Relaxed structures from a DFT study of these cases:
- a 2-atom Al cluster on bare GaN(10-10)
- a single Al adatom on bare GaN(10-10)
- a 3-atom Al cluster on bare GaN(10-10)
- a 4-atom Al cluster on bare GaN(10-10)
- a 5-atom Al cluster on bare GaN(10-10)
- a 6-atom Al cluster on bare GaN(10-10)

They can include metastable forms and reference structures, such as a clean host or a free molecule. Learned potentials proposed many of the starting structures, and made any amorphous part.

A slab (Al6Ga48N48), relaxed in r2SCAN+rVV10 with the first 48 atoms held:
102
Lattice="10.8451 0 0 -4.9375 9.0948 0 0 0 27.6" pbc="T T F"
N 8.517 0.959 2
N 0.464 2.475 2
N 3.256 3.991 2
N 6.048 5.507 2
N -2.005 7.022 2
N 0.787 8.538 2
Ga 1.319 0.9 2.248
Ga 4.111 2.416 2.248
Ga 6.903 3.932 2.248
Ga -1.15 5.448 2.248
Ga 1.642 6.964 2.248
Ga 4.434 8.479 2.248
Ga 6.825 0.746 2.797
Ga -1.228 2.262 2.797
Ga 1.564 3.778 2.797
Ga 4.356 5.293 2.797
Ga -3.697 6.809 2.797
Ga -0.904 8.325 2.797
N 3.105 0.939 2.882
N 5.898 2.455 2.882
N -2.156 3.97 2.882
N 0.637 5.486 2.882
N 3.429 7.002 2.882
N -4.624 8.518 2.882
N 7.118 0.207 4.729
N -0.935 1.723 4.729
N 1.857 3.238 4.729
N 4.649 4.754 4.729
N -3.404 6.27 4.729
N -0.612 7.786 4.729
Ga -0.011 0.02 4.779
Ga 2.781 1.536 4.779
Ga 5.573 3.052 4.779
Ga -2.48 4.567 4.779
Ga 0.312 6.083 4.779
Ga 3.105 7.599 4.779
N 1.699 0.199 5.649
Ga 8.215 1.514 5.622
N 4.491 1.715 5.649
Ga 0.162 3.03 5.622
N 7.284 3.231 5.649
Ga 2.955 4.546 5.622
N -0.77 4.747 5.649
Ga 5.747 6.062 5.622
N 2.023 6.263 5.649
Ga -2.306 7.578 5.622
N 4.815 7.778 5.649
Ga 0.486 9.093 5.622
Ga 1.359 0.756 7.475
N 8.509 0.956 7.491
Ga 4.217 2.299 7.477
N 0.443 2.474 7.468
Ga 6.957 3.799 7.513
N 3.281 4.002 7.465
Ga -1.095 5.319 7.48
N 6.035 5.516 7.508
Ga 1.728 6.847 7.481
N -2.038 7.011 7.463
Ga 4.523 8.345 7.521
N 0.811 8.556 7.465
N 3.103 0.939 8.262
Ga 1.567 3.819 8.304
N 0.625 5.509 8.349
Ga -0.908 8.325 8.325
Ga 6.814 0.774 8.44
Ga 9.598 2.253 8.401
N 8.678 3.983 8.415
Ga 7.124 6.839 8.439
N 3.429 7.011 8.412
N 5.879 2.491 8.472
Ga 4.35 5.283 8.47
N -4.636 8.567 8.488
Ga 2.789 1.517 10.019
N 1.868 3.231 10.117
N -0.606 7.757 10.111
Ga 8.351 4.569 10.218
Ga 0.344 6.09 10.174
Ga 3.122 7.547 10.229
N 7.142 0.208 10.277
N -0.929 1.729 10.286
N 4.589 4.733 10.331
N 7.423 6.298 10.291
Ga 0.073 0.028 10.399
Ga 5.531 3.02 10.371
Ga 0.161 3.133 10.883
N 4.403 1.627 11.125
N 1.84 0.322 11.232
N -0.737 4.773 11.16
N 2 6.219 11.16
Ga -2.247 7.609 11.22
Ga 0.472 9.029 11.175
N 7.274 3.266 11.278
N 4.808 7.808 11.285
Ga 8.231 1.542 11.369
Ga 2.899 4.407 11.368
Ga 5.686 6.04 11.367
Al 3.107 1.301 12.528
Al 7.161 4.518 12.71
Al 3.799 8.562 12.706
Al -1.261 5.546 12.833
Al 1.656 7.047 12.822
Al -0.708 8.073 13.389

A slab (Al6Ga48N48), relaxed in r2SCAN+rVV10 with the first 48 atoms held:
102
Lattice="10.8451 0 0 -4.9375 9.0948 0 0 0 27.6" pbc="T T F"
N 8.517 0.959 2
N 0.464 2.475 2
N 3.256 3.991 2
N 6.048 5.507 2
N -2.005 7.022 2
N 0.787 8.538 2
Ga 1.319 0.9 2.248
Ga 4.111 2.416 2.248
Ga 6.903 3.932 2.248
Ga -1.15 5.448 2.248
Ga 1.642 6.964 2.248
Ga 4.434 8.479 2.248
Ga 6.825 0.746 2.797
Ga -1.228 2.262 2.797
Ga 1.564 3.778 2.797
Ga 4.356 5.293 2.797
Ga -3.697 6.809 2.797
Ga -0.904 8.325 2.797
N 3.105 0.939 2.882
N 5.898 2.455 2.882
N -2.156 3.97 2.882
N 0.637 5.486 2.882
N 3.429 7.002 2.882
N -4.624 8.518 2.882
N 7.118 0.207 4.729
N -0.935 1.723 4.729
N 1.857 3.238 4.729
N 4.649 4.754 4.729
N -3.404 6.27 4.729
N -0.612 7.786 4.729
Ga -0.011 0.02 4.779
Ga 2.781 1.536 4.779
Ga 5.573 3.052 4.779
Ga -2.48 4.567 4.779
Ga 0.312 6.083 4.779
Ga 3.105 7.599 4.779
N 1.699 0.199 5.649
Ga 8.215 1.514 5.622
N 4.491 1.715 5.649
Ga 0.162 3.03 5.622
N 7.284 3.231 5.649
Ga 2.955 4.546 5.622
N -0.77 4.747 5.649
Ga 5.747 6.062 5.622
N 2.023 6.263 5.649
Ga -2.306 7.578 5.622
N 4.815 7.778 5.649
Ga 0.486 9.093 5.622
Ga 1.393 0.758 7.514
N 8.506 0.955 7.47
Ga 4.179 2.277 7.489
N 0.462 2.478 7.481
Ga 6.979 3.809 7.487
N 3.273 4 7.479
Ga -1.088 5.325 7.485
N 6.048 5.513 7.482
Ga 1.708 6.838 7.477
N -2.011 7.034 7.482
Ga 4.513 8.347 7.491
N 0.777 8.54 7.479
Ga 6.81 0.756 8.406
N 3.1 0.977 8.408
Ga 9.589 2.261 8.367
N 5.889 2.478 8.379
Ga 1.581 3.798 8.363
N -2.159 3.993 8.404
Ga 4.36 5.308 8.419
N 0.624 5.501 8.378
Ga -3.713 6.839 8.397
N 3.418 7.011 8.372
Ga -0.921 8.356 8.417
N 6.189 8.541 8.422
N 7.111 0.208 10.219
N 9.897 1.719 10.234
Ga 5.608 3.014 10.196
N 1.886 3.241 10.226
Ga 8.36 4.553 10.239
Ga 0.339 6.105 10.189
N 7.436 6.251 10.237
Ga 3.081 7.573 10.175
Ga 0.023 0.005 10.314
Ga 2.787 1.478 10.295
N 4.671 4.756 10.275
N -0.624 7.784 10.254
Ga 0.132 3.111 10.84
N 1.692 0.216 11.142
N 7.307 3.209 11.134
N 2.02 6.239 11.138
N 4.505 1.718 11.213
N -0.749 4.754 11.18
Ga 5.711 6.118 11.236
Ga -2.354 7.667 11.176
N 4.738 7.812 11.207
Ga 8.234 1.462 11.298
Ga 2.953 4.535 11.299
Ga 0.524 9.051 11.351
Al 4.348 2.887 12.669
Al 3.789 8.477 12.73
Al 1.515 7.106 12.798
Al 6.91 3.502 12.947
Al -0.736 5.627 12.876
Al 7.531 6.029 13.062

A slab (Al6Ga48N48), relaxed in r2SCAN+rVV10 with the first 48 atoms held:
102
Lattice="10.8451 0 0 -4.9375 9.0948 0 0 0 27.6" pbc="T T F"
N 8.517 0.959 2
N 0.464 2.475 2
N 3.256 3.991 2
N 6.048 5.507 2
N -2.005 7.022 2
N 0.787 8.538 2
Ga 1.319 0.9 2.248
Ga 4.111 2.416 2.248
Ga 6.903 3.932 2.248
Ga -1.15 5.448 2.248
Ga 1.642 6.964 2.248
Ga 4.434 8.479 2.248
Ga 6.825 0.746 2.797
Ga -1.228 2.262 2.797
Ga 1.564 3.778 2.797
Ga 4.356 5.293 2.797
Ga -3.697 6.809 2.797
Ga -0.904 8.325 2.797
N 3.105 0.939 2.882
N 5.898 2.455 2.882
N -2.156 3.97 2.882
N 0.637 5.486 2.882
N 3.429 7.002 2.882
N -4.624 8.518 2.882
N 7.118 0.207 4.729
N -0.935 1.723 4.729
N 1.857 3.238 4.729
N 4.649 4.754 4.729
N -3.404 6.27 4.729
N -0.612 7.786 4.729
Ga -0.011 0.02 4.779
Ga 2.781 1.536 4.779
Ga 5.573 3.052 4.779
Ga -2.48 4.567 4.779
Ga 0.312 6.083 4.779
Ga 3.105 7.599 4.779
N 1.699 0.199 5.649
Ga 8.215 1.514 5.622
N 4.491 1.715 5.649
Ga 0.162 3.03 5.622
N 7.284 3.231 5.649
Ga 2.955 4.546 5.622
N -0.77 4.747 5.649
Ga 5.747 6.062 5.622
N 2.023 6.263 5.649
Ga -2.306 7.578 5.622
N 4.815 7.778 5.649
Ga 0.486 9.093 5.622
Ga 1.366 0.754 7.473
N 8.509 0.961 7.497
Ga 4.211 2.322 7.474
N 0.466 2.474 7.466
Ga 6.943 3.786 7.517
N 3.27 4.013 7.479
Ga -1.09 5.313 7.471
N 6.012 5.497 7.513
Ga 1.752 6.839 7.487
N -2.03 7.015 7.472
Ga 4.514 8.337 7.533
N 0.815 8.549 7.464
N 3.116 0.942 8.269
N 0.626 5.516 8.324
Ga -0.886 8.335 8.314
Ga 6.796 0.772 8.416
Ga -1.204 2.259 8.385
Ga 1.556 3.817 8.356
N 8.676 3.96 8.369
Ga 7.091 6.829 8.387
N 3.414 7.03 8.435
N 5.857 2.49 8.505
Ga 4.322 5.303 8.516
N -4.622 8.569 8.462
Ga 2.807 1.573 10.001
Ga 0.352 6.062 10.145
N -0.569 7.781 10.147
N 1.856 3.238 10.156
Ga -2.426 4.569 10.163
N 7.444 6.246 10.246
N 7.112 0.231 10.281
N -0.904 1.708 10.284
Ga 3.185 7.593 10.326
Ga 5.468 3.039 10.425
N 4.55 4.732 10.396
Ga 5.91 9.055 10.416
Ga -2.318 7.671 10.79
Ga 8.168 1.641 10.908
N -0.733 4.744 11.02
N 1.855 0.247 11.181
N 4.349 1.621 11.244
Ga 0.218 3.018 11.213
N 7.281 3.275 11.243
N 1.966 6.336 11.152
N 4.845 7.744 11.194
Ga 0.48 9.048 11.321
Ga 2.803 4.545 11.402
Ga 5.685 6.062 11.42
Al 2.887 1.305 12.465
Al 7.35 4.547 12.706
Al 1.222 7.105 12.744
Al -0.732 4.91 12.931
Al 1.457 3.1 13.492
Al 1.935 5.353 14.337

A slab (Al6Ga48N48), relaxed in PBEsol with the first 48 atoms held:
102
Lattice="10.8451 0 0 -4.9375 9.0948 0 0 0 27.6" pbc="T T F"
N 8.517 0.959 2
N 0.464 2.475 2
N 3.256 3.991 2
N 6.048 5.507 2
N -2.005 7.022 2
N 0.787 8.538 2
Ga 1.319 0.9 2.248
Ga 4.111 2.416 2.248
Ga 6.903 3.932 2.248
Ga -1.15 5.448 2.248
Ga 1.642 6.964 2.248
Ga 4.434 8.479 2.248
Ga 6.825 0.746 2.797
Ga -1.228 2.262 2.797
Ga 1.564 3.778 2.797
Ga 4.356 5.293 2.797
Ga -3.697 6.809 2.797
Ga -0.904 8.325 2.797
N 3.105 0.939 2.882
N 5.898 2.455 2.882
N -2.156 3.97 2.882
N 0.637 5.486 2.882
N 3.429 7.002 2.882
N -4.624 8.518 2.882
N 7.118 0.207 4.729
N -0.935 1.723 4.729
N 1.857 3.238 4.729
N 4.649 4.754 4.729
N -3.404 6.27 4.729
N -0.612 7.786 4.729
Ga -0.011 0.02 4.779
Ga 2.781 1.536 4.779
Ga 5.573 3.052 4.779
Ga -2.48 4.567 4.779
Ga 0.312 6.083 4.779
Ga 3.105 7.599 4.779
N 1.699 0.199 5.649
Ga 8.215 1.514 5.622
N 4.491 1.715 5.649
Ga 0.162 3.03 5.622
N 7.284 3.231 5.649
Ga 2.955 4.546 5.622
N -0.77 4.747 5.649
Ga 5.747 6.062 5.622
N 2.023 6.263 5.649
Ga -2.306 7.578 5.622
N 4.815 7.778 5.649
Ga 0.486 9.093 5.622
Ga 1.358 0.755 7.48
N 8.508 0.957 7.495
Ga 4.218 2.299 7.482
N 0.442 2.473 7.472
Ga 6.956 3.799 7.518
N 3.281 4.002 7.469
Ga -1.095 5.318 7.485
N 6.035 5.517 7.511
Ga 1.729 6.847 7.486
N -2.038 7.011 7.467
Ga 4.523 8.345 7.526
N 0.812 8.557 7.468
N 3.104 0.936 8.269
Ga 1.566 3.817 8.312
Ga -0.906 8.322 8.334
Ga 6.813 0.773 8.448
Ga 9.598 2.254 8.411
N 8.677 3.984 8.424
N 0.625 5.509 8.356
Ga 7.125 6.839 8.447
N 3.429 7.012 8.422
N 5.879 2.492 8.482
Ga 4.351 5.284 8.476
N -4.637 8.567 8.498
Ga 2.792 1.51 10.032
N 1.871 3.225 10.128
N -0.606 7.758 10.124
Ga 8.352 4.572 10.232
Ga 0.343 6.09 10.185
Ga 3.119 7.549 10.243
N 7.141 0.211 10.288
N -0.93 1.726 10.3
N 4.594 4.734 10.341
N 7.421 6.3 10.303
Ga 0.07 0.026 10.412
Ga 5.534 3.02 10.385
Ga 0.161 3.132 10.899
N 4.404 1.632 11.146
N 1.836 0.32 11.249
N -0.737 4.774 11.17
N 2 6.215 11.173
Ga -2.247 7.608 11.236
Ga 0.472 9.031 11.194
N 7.274 3.27 11.297
N 4.805 7.81 11.304
Ga 8.226 1.547 11.376
Ga 2.901 4.411 11.364
Ga 5.686 6.047 11.374
Al 3.09 1.31 12.546
Al 7.172 4.545 12.719
Al 3.771 8.569 12.716
Al 1.638 7.048 12.841
Al -1.25 5.559 12.851
Al -0.718 8.089 13.403

A slab (Al6Ga48N48), relaxed in rev-vdW-DF2 with the first 48 atoms held:
102
Lattice="10.8451 0 0 -4.9375 9.0948 0 0 0 27.6" pbc="T T F"
N 8.517 0.959 2
N 0.464 2.475 2
N 3.256 3.991 2
N 6.048 5.507 2
N -2.005 7.022 2
N 0.787 8.538 2
Ga 1.319 0.9 2.248
Ga 4.111 2.416 2.248
Ga 6.903 3.932 2.248
Ga -1.15 5.448 2.248
Ga 1.642 6.964 2.248
Ga 4.434 8.479 2.248
Ga 6.825 0.746 2.797
Ga -1.228 2.262 2.797
Ga 1.564 3.778 2.797
Ga 4.356 5.293 2.797
Ga -3.697 6.809 2.797
Ga -0.904 8.325 2.797
N 3.105 0.939 2.882
N 5.898 2.455 2.882
N -2.156 3.97 2.882
N 0.637 5.486 2.882
N 3.429 7.002 2.882
N -4.624 8.518 2.882
N 7.118 0.207 4.729
N -0.935 1.723 4.729
N 1.857 3.238 4.729
N 4.649 4.754 4.729
N -3.404 6.27 4.729
N -0.612 7.786 4.729
Ga -0.011 0.02 4.779
Ga 2.781 1.536 4.779
Ga 5.573 3.052 4.779
Ga -2.48 4.567 4.779
Ga 0.312 6.083 4.779
Ga 3.105 7.599 4.779
N 1.699 0.199 5.649
Ga 8.215 1.514 5.622
N 4.491 1.715 5.649
Ga 0.162 3.03 5.622
N 7.284 3.231 5.649
Ga 2.955 4.546 5.622
N -0.77 4.747 5.649
Ga 5.747 6.062 5.622
N 2.023 6.263 5.649
Ga -2.306 7.578 5.622
N 4.815 7.778 5.649
Ga 0.486 9.093 5.622
Ga 1.36 0.751 7.497
N 8.507 0.956 7.509
Ga 4.22 2.295 7.499
N 0.442 2.474 7.487
Ga 6.959 3.796 7.537
N 3.281 4.003 7.485
Ga -1.093 5.314 7.504
N 6.035 5.518 7.527
Ga 1.731 6.843 7.505
N -2.038 7.011 7.483
Ga 4.524 8.341 7.546
N 0.811 8.556 7.484
N 3.106 0.934 8.302
Ga 1.568 3.813 8.344
Ga 9.599 2.249 8.442
N 0.625 5.51 8.397
Ga -0.902 8.314 8.371
Ga 6.816 0.769 8.482
N 5.878 2.492 8.518
N 8.678 3.984 8.463
Ga 4.353 5.28 8.511
Ga 7.128 6.835 8.481
N 3.428 7.011 8.462
N -4.636 8.567 8.532
Ga 2.798 1.499 10.076
N 1.872 3.225 10.174
Ga 0.346 6.087 10.239
N -0.609 7.76 10.179
N 7.141 0.213 10.335
N 9.908 1.723 10.342
Ga 8.35 4.569 10.283
N 7.417 6.301 10.35
Ga 3.123 7.549 10.297
Ga 5.539 3.018 10.435
N 4.594 4.736 10.393
Ga 0.07 0.023 10.462
Ga 0.161 3.123 10.963
N 4.399 1.637 11.217
N 1.833 0.331 11.32
N -0.737 4.774 11.25
N 2 6.217 11.26
Ga -2.252 7.605 11.312
Ga 0.477 9.032 11.266
N 7.275 3.272 11.368
Ga 2.904 4.401 11.436
N 4.804 7.811 11.375
Ga 8.231 1.536 11.458
Ga 5.692 6.04 11.454
Al 3.07 1.374 12.621
Al 7.175 4.522 12.82
Al 3.796 8.559 12.82
Al -1.234 5.55 12.949
Al 1.635 7.052 12.934
Al -0.734 8.112 13.5

A slab (Al6Ga48N48), relaxed in PBEsol with the first 48 atoms held:
102
Lattice="10.8451 0 0 -4.9375 9.0948 0 0 0 27.6" pbc="T T F"
N 8.517 0.959 2
N 0.464 2.475 2
N 3.256 3.991 2
N 6.048 5.507 2
N -2.005 7.022 2
N 0.787 8.538 2
Ga 1.319 0.9 2.248
Ga 4.111 2.416 2.248
Ga 6.903 3.932 2.248
Ga -1.15 5.448 2.248
Ga 1.642 6.964 2.248
Ga 4.434 8.479 2.248
Ga 6.825 0.746 2.797
Ga -1.228 2.262 2.797
Ga 1.564 3.778 2.797
Ga 4.356 5.293 2.797
Ga -3.697 6.809 2.797
Ga -0.904 8.325 2.797
N 3.105 0.939 2.882
N 5.898 2.455 2.882
N -2.156 3.97 2.882
N 0.637 5.486 2.882
N 3.429 7.002 2.882
N -4.624 8.518 2.882
N 7.118 0.207 4.729
N -0.935 1.723 4.729
N 1.857 3.238 4.729
N 4.649 4.754 4.729
N -3.404 6.27 4.729
N -0.612 7.786 4.729
Ga -0.011 0.02 4.779
Ga 2.781 1.536 4.779
Ga 5.573 3.052 4.779
Ga -2.48 4.567 4.779
Ga 0.312 6.083 4.779
Ga 3.105 7.599 4.779
N 1.699 0.199 5.649
Ga 8.215 1.514 5.622
N 4.491 1.715 5.649
Ga 0.162 3.03 5.622
N 7.284 3.231 5.649
Ga 2.955 4.546 5.622
N -0.77 4.747 5.649
Ga 5.747 6.062 5.622
N 2.023 6.263 5.649
Ga -2.306 7.578 5.622
N 4.815 7.778 5.649
Ga 0.486 9.093 5.622
Ga 1.365 0.755 7.476
N 8.507 0.961 7.5
Ga 4.211 2.324 7.477
N 0.465 2.476 7.47
Ga 6.942 3.787 7.521
N 3.269 4.016 7.483
Ga -1.09 5.314 7.475
N 6.01 5.5 7.517
Ga 1.752 6.84 7.49
N -2.031 7.016 7.475
Ga 4.514 8.337 7.536
N 0.815 8.55 7.468
N 3.116 0.942 8.275
N 0.627 5.516 8.329
Ga -0.887 8.334 8.322
Ga 6.796 0.772 8.425
Ga -1.205 2.258 8.393
Ga 1.556 3.816 8.366
N 8.675 3.961 8.375
Ga 7.093 6.829 8.396
N 3.415 7.031 8.445
N 5.856 2.491 8.514
Ga 4.322 5.302 8.526
N -4.623 8.569 8.47
Ga 2.806 1.573 10.012
N 1.857 3.24 10.171
Ga -2.427 4.57 10.173
Ga 0.355 6.061 10.154
N -0.566 7.78 10.157
N 7.109 0.228 10.294
N -0.902 1.706 10.294
N 7.441 6.247 10.26
Ga 3.185 7.594 10.337
Ga 5.47 3.042 10.434
N 4.547 4.735 10.409
Ga 5.911 9.053 10.426
Ga -2.316 7.672 10.805
Ga 8.167 1.643 10.914
N -0.731 4.743 11.028
N 1.851 0.248 11.197
Ga 0.217 3.016 11.225
N 1.972 6.332 11.165
N 4.842 7.749 11.216
N 4.352 1.625 11.255
N 7.28 3.275 11.258
Ga 0.475 9.051 11.331
Ga 2.804 4.541 11.424
Ga 5.683 6.065 11.428
Al 2.886 1.314 12.479
Al 7.365 4.564 12.71
Al 1.208 7.103 12.751
Al -0.723 4.918 12.944
Al 1.443 3.099 13.506
Al 1.953 5.353 14.34

A slab (Al6Ga48N48), relaxed in rev-vdW-DF2 with the first 48 atoms held:
102
Lattice="10.8451 0 0 -4.9375 9.0948 0 0 0 27.6" pbc="T T F"
N 8.517 0.959 2
N 0.464 2.475 2
N 3.256 3.991 2
N 6.048 5.507 2
N -2.005 7.022 2
N 0.787 8.538 2
Ga 1.319 0.9 2.248
Ga 4.111 2.416 2.248
Ga 6.903 3.932 2.248
Ga -1.15 5.448 2.248
Ga 1.642 6.964 2.248
Ga 4.434 8.479 2.248
Ga 6.825 0.746 2.797
Ga -1.228 2.262 2.797
Ga 1.564 3.778 2.797
Ga 4.356 5.293 2.797
Ga -3.697 6.809 2.797
Ga -0.904 8.325 2.797
N 3.105 0.939 2.882
N 5.898 2.455 2.882
N -2.156 3.97 2.882
N 0.637 5.486 2.882
N 3.429 7.002 2.882
N -4.624 8.518 2.882
N 7.118 0.207 4.729
N -0.935 1.723 4.729
N 1.857 3.238 4.729
N 4.649 4.754 4.729
N -3.404 6.27 4.729
N -0.612 7.786 4.729
Ga -0.011 0.02 4.779
Ga 2.781 1.536 4.779
Ga 5.573 3.052 4.779
Ga -2.48 4.567 4.779
Ga 0.312 6.083 4.779
Ga 3.105 7.599 4.779
N 1.699 0.199 5.649
Ga 8.215 1.514 5.622
N 4.491 1.715 5.649
Ga 0.162 3.03 5.622
N 7.284 3.231 5.649
Ga 2.955 4.546 5.622
N -0.77 4.747 5.649
Ga 5.747 6.062 5.622
N 2.023 6.263 5.649
Ga -2.306 7.578 5.622
N 4.815 7.778 5.649
Ga 0.486 9.093 5.622
Ga 1.367 0.75 7.495
N 8.507 0.963 7.514
Ga 4.212 2.318 7.496
N 0.465 2.476 7.484
Ga 6.945 3.784 7.54
N 3.268 4.015 7.499
Ga -1.089 5.31 7.493
N 6.011 5.5 7.531
Ga 1.754 6.835 7.509
N -2.031 7.017 7.49
N 0.815 8.55 7.482
Ga 4.515 8.334 7.555
N 3.116 0.941 8.314
Ga -1.203 2.255 8.426
Ga 1.558 3.809 8.402
N 8.676 3.962 8.416
N 0.626 5.515 8.368
Ga 7.095 6.826 8.428
Ga -0.883 8.329 8.357
Ga 6.798 0.769 8.457
N 5.856 2.491 8.549
N 3.416 7.029 8.48
N -4.625 8.57 8.508
Ga 4.327 5.295 8.559
Ga 2.809 1.569 10.065
N 1.854 3.24 10.221
Ga -2.429 4.564 10.227
Ga 0.36 6.054 10.206
N -0.559 7.782 10.206
N 7.108 0.223 10.336
N -0.899 1.71 10.34
N 7.431 6.243 10.305
Ga 3.185 7.586 10.385
Ga 5.474 3.038 10.487
N 4.558 4.739 10.456
Ga 5.911 9.052 10.482
Ga -2.313 7.663 10.867
Ga 8.174 1.625 10.996
N -0.74 4.754 11.114
N 1.972 6.328 11.24
N 1.855 0.245 11.27
N 4.351 1.624 11.328
Ga 0.218 3.013 11.303
N 7.284 3.268 11.337
N 4.831 7.762 11.301
Ga 0.484 9.046 11.405
Ga 2.817 4.53 11.496
Ga 5.685 6.067 11.514
Al 2.889 1.307 12.56
Al 7.353 4.538 12.81
Al 1.229 7.103 12.835
Al -0.736 4.934 13.033
Al 1.441 3.092 13.593
Al 1.986 5.351 14.439
